Relaxed surfaces of Sc5As4Te (Immm)

Miller indices refer to the conventional cell with roughly a = 3.9 Å, b = 5.6 Å, c = 19.7 Å. A slab's termination, or an adsorbate's site, needn't be the most stable one. Unless it was free, the lattice is the bulk crystal's, which may come from another functional.

A (010) slab with H added as an adsorbate (As24HSc30Te6), relaxed in RPBE with the first 40 atoms held:
61
Lattice="7.919 0 0 0 19.9021 0 0 0 20.5378" pbc="T T F"
Te 1.98 9.951 5.896
Te 5.939 9.951 5.896
As 1.98 1.967 6.132
As 5.939 1.967 6.132
As 1.98 5.874 6.131
As 5.939 5.874 6.131
As 1.98 14.028 6.131
As 5.939 14.028 6.131
As 1.98 17.935 6.132
As 5.939 17.935 6.132
Sc 0 0 6.209
Sc 3.96 0 6.209
Sc 0 3.906 6.366
Sc 3.96 3.906 6.366
Sc 0 7.691 6.393
Sc 3.96 7.691 6.393
Sc 0 12.211 6.393
Sc 3.96 12.211 6.393
Sc 0 15.996 6.366
Sc 3.96 15.996 6.366
Te 0 0 9.019
Te 3.96 0 9.019
Sc 1.98 2.191 9.019
Sc 5.939 2.191 9.019
As 0 4.031 9.019
As 3.96 4.031 9.019
Sc 1.98 5.983 9.019
Sc 5.939 5.983 9.019
As 0 7.98 9.019
As 3.96 7.98 9.019
Sc 1.98 9.951 9.019
Sc 5.939 9.951 9.019
As 0 11.922 9.019
As 3.96 11.922 9.019
Sc 1.98 13.919 9.019
Sc 5.939 13.919 9.019
As 0 15.871 9.019
As 3.96 15.871 9.019
Sc 1.98 17.711 9.019
Sc 5.939 17.711 9.019
Sc 0 7.696 11.647
Sc 3.96 7.694 11.647
Sc 0 12.206 11.647
Sc 3.96 12.208 11.647
Sc 0 3.904 11.679
Sc 3.96 3.907 11.676
Sc 0 15.998 11.679
Sc 3.96 15.995 11.676
Sc 3.96 0 11.842
As 2.004 1.997 11.86
As 5.915 1.997 11.86
As 1.977 5.883 11.895
As 5.942 5.883 11.895
As 1.977 14.019 11.895
As 5.942 14.019 11.895
As 2.004 17.905 11.86
As 5.915 17.905 11.86
Sc 0 0 12.139
Te 1.981 9.951 12.137
Te 5.938 9.951 12.137
H 0 0 13.97

A (010) slab with H added as an adsorbate (As24HSc30Te6), relaxed in RPBE with the first 40 atoms held:
61
Lattice="7.919 0 0 0 19.9021 0 0 0 20.5378" pbc="T T F"
Te 1.98 9.951 5.896
Te 5.939 9.951 5.896
As 1.98 1.967 6.132
As 5.939 1.967 6.132
As 1.98 5.874 6.131
As 5.939 5.874 6.131
As 1.98 14.028 6.131
As 5.939 14.028 6.131
As 1.98 17.935 6.132
As 5.939 17.935 6.132
Sc 0 0 6.209
Sc 3.96 0 6.209
Sc 0 3.906 6.366
Sc 3.96 3.906 6.366
Sc 0 7.691 6.393
Sc 3.96 7.691 6.393
Sc 0 12.211 6.393
Sc 3.96 12.211 6.393
Sc 0 15.996 6.366
Sc 3.96 15.996 6.366
Te 0 0 9.019
Te 3.96 0 9.019
Sc 1.98 2.191 9.019
Sc 5.939 2.191 9.019
As 0 4.031 9.019
As 3.96 4.031 9.019
Sc 1.98 5.983 9.019
Sc 5.939 5.983 9.019
As 0 7.98 9.019
As 3.96 7.98 9.019
Sc 1.98 9.951 9.019
Sc 5.939 9.951 9.019
As 0 11.922 9.019
As 3.96 11.922 9.019
Sc 1.98 13.919 9.019
Sc 5.939 13.919 9.019
As 0 15.871 9.019
As 3.96 15.871 9.019
Sc 1.98 17.711 9.019
Sc 5.939 17.711 9.019
Sc 3.965 7.702 11.643
Sc 7.914 7.702 11.643
Sc 0.003 12.202 11.639
Sc 3.957 12.202 11.639
Sc 0.018 3.94 11.668
Sc 3.942 3.94 11.668
Sc 3.993 15.965 11.652
Sc 7.886 15.965 11.652
Sc 4.05 0.089 11.836
Sc 7.829 0.089 11.836
As 1.98 1.977 11.91
As 5.94 2.034 11.936
As 1.98 5.895 11.912
As 5.939 5.887 11.907
As 1.98 14.022 11.913
As 5.939 14.027 11.905
As 5.94 17.946 11.929
As 1.98 18.078 11.887
Te 1.98 9.957 12.144
Te 5.939 9.96 12.146
H 1.98 16.706 12.744

A (010) slab with H added as an adsorbate (As24HSc30Te6), relaxed in RPBE with the first 40 atoms held:
61
Lattice="7.919 0 0 0 19.9021 0 0 0 20.5378" pbc="T T F"
Te 1.98 9.951 5.896
Te 5.939 9.951 5.896
As 1.98 1.967 6.132
As 5.939 1.967 6.132
As 1.98 5.874 6.131
As 5.939 5.874 6.131
As 1.98 14.028 6.131
As 5.939 14.028 6.131
As 1.98 17.935 6.132
As 5.939 17.935 6.132
Sc 0 0 6.209
Sc 3.96 0 6.209
Sc 0 3.906 6.366
Sc 3.96 3.906 6.366
Sc 0 7.691 6.393
Sc 3.96 7.691 6.393
Sc 0 12.211 6.393
Sc 3.96 12.211 6.393
Sc 0 15.996 6.366
Sc 3.96 15.996 6.366
Te 0 0 9.019
Te 3.96 0 9.019
Sc 1.98 2.191 9.019
Sc 5.939 2.191 9.019
As 0 4.031 9.019
As 3.96 4.031 9.019
Sc 1.98 5.983 9.019
Sc 5.939 5.983 9.019
As 0 7.98 9.019
As 3.96 7.98 9.019
Sc 1.98 9.951 9.019
Sc 5.939 9.951 9.019
As 0 11.922 9.019
As 3.96 11.922 9.019
Sc 1.98 13.919 9.019
Sc 5.939 13.919 9.019
As 0 15.871 9.019
As 3.96 15.871 9.019
Sc 1.98 17.711 9.019
Sc 5.939 17.711 9.019
Sc 0.022 7.72 11.64
Sc 3.957 7.712 11.642
Sc 0.001 12.205 11.641
Sc 3.969 12.205 11.642
Sc 4.023 4.002 11.669
Sc 7.888 3.95 11.653
Sc 0.018 15.961 11.669
Sc 3.956 15.967 11.668
Sc 4.026 19.787 11.835
Sc 7.889 19.845 11.817
As 2.126 1.96 11.893
As 5.926 1.961 11.918
As 1.984 5.885 11.917
As 5.962 5.912 11.914
As 1.987 14.011 11.909
As 5.945 14.018 11.909
As 1.984 17.913 11.92
As 5.966 17.888 11.922
Te 1.988 9.958 12.148
Te 5.945 9.952 12.145
H 0.678 2.011 12.657

A (010) slab with OH added as an adsorbate (As24HOSc30Te6), relaxed in RPBE with the first 40 atoms held:
62
Lattice="7.919 0 0 0 19.9021 0 0 0 20.5378" pbc="T T F"
Te 1.98 9.951 5.896
Te 5.939 9.951 5.896
As 1.98 1.967 6.132
As 5.939 1.967 6.132
As 1.98 5.874 6.131
As 5.939 5.874 6.131
As 1.98 14.028 6.131
As 5.939 14.028 6.131
As 1.98 17.935 6.132
As 5.939 17.935 6.132
Sc 0 0 6.209
Sc 3.96 0 6.209
Sc 0 3.906 6.366
Sc 3.96 3.906 6.366
Sc 0 7.691 6.393
Sc 3.96 7.691 6.393
Sc 0 12.211 6.393
Sc 3.96 12.211 6.393
Sc 0 15.996 6.366
Sc 3.96 15.996 6.366
Te 0 0 9.019
Te 3.96 0 9.019
Sc 1.98 2.191 9.019
Sc 5.939 2.191 9.019
As 0 4.031 9.019
As 3.96 4.031 9.019
Sc 1.98 5.983 9.019
Sc 5.939 5.983 9.019
As 0 7.98 9.019
As 3.96 7.98 9.019
Sc 1.98 9.951 9.019
Sc 5.939 9.951 9.019
As 0 11.922 9.019
As 3.96 11.922 9.019
Sc 1.98 13.919 9.019
Sc 5.939 13.919 9.019
As 0 15.871 9.019
As 3.96 15.871 9.019
Sc 1.98 17.711 9.019
Sc 5.939 17.711 9.019
Sc 0 7.696 11.646
Sc 3.96 7.694 11.646
Sc 0 12.207 11.646
Sc 3.959 12.209 11.646
Sc 0 3.905 11.674
Sc 3.959 3.906 11.676
Sc 0 15.997 11.674
Sc 3.959 15.996 11.677
Sc 3.959 0 11.829
As 2.005 1.998 11.852
As 5.913 1.998 11.854
As 1.977 5.884 11.897
As 5.942 5.884 11.897
As 1.977 14.019 11.897
As 5.942 14.019 11.897
As 2.005 17.904 11.852
As 5.913 17.905 11.853
Te 1.98 9.951 12.138
Te 5.939 9.951 12.138
Sc 0 0 12.339
O 7.916 0.001 14.199
H 7.792 0.033 15.152
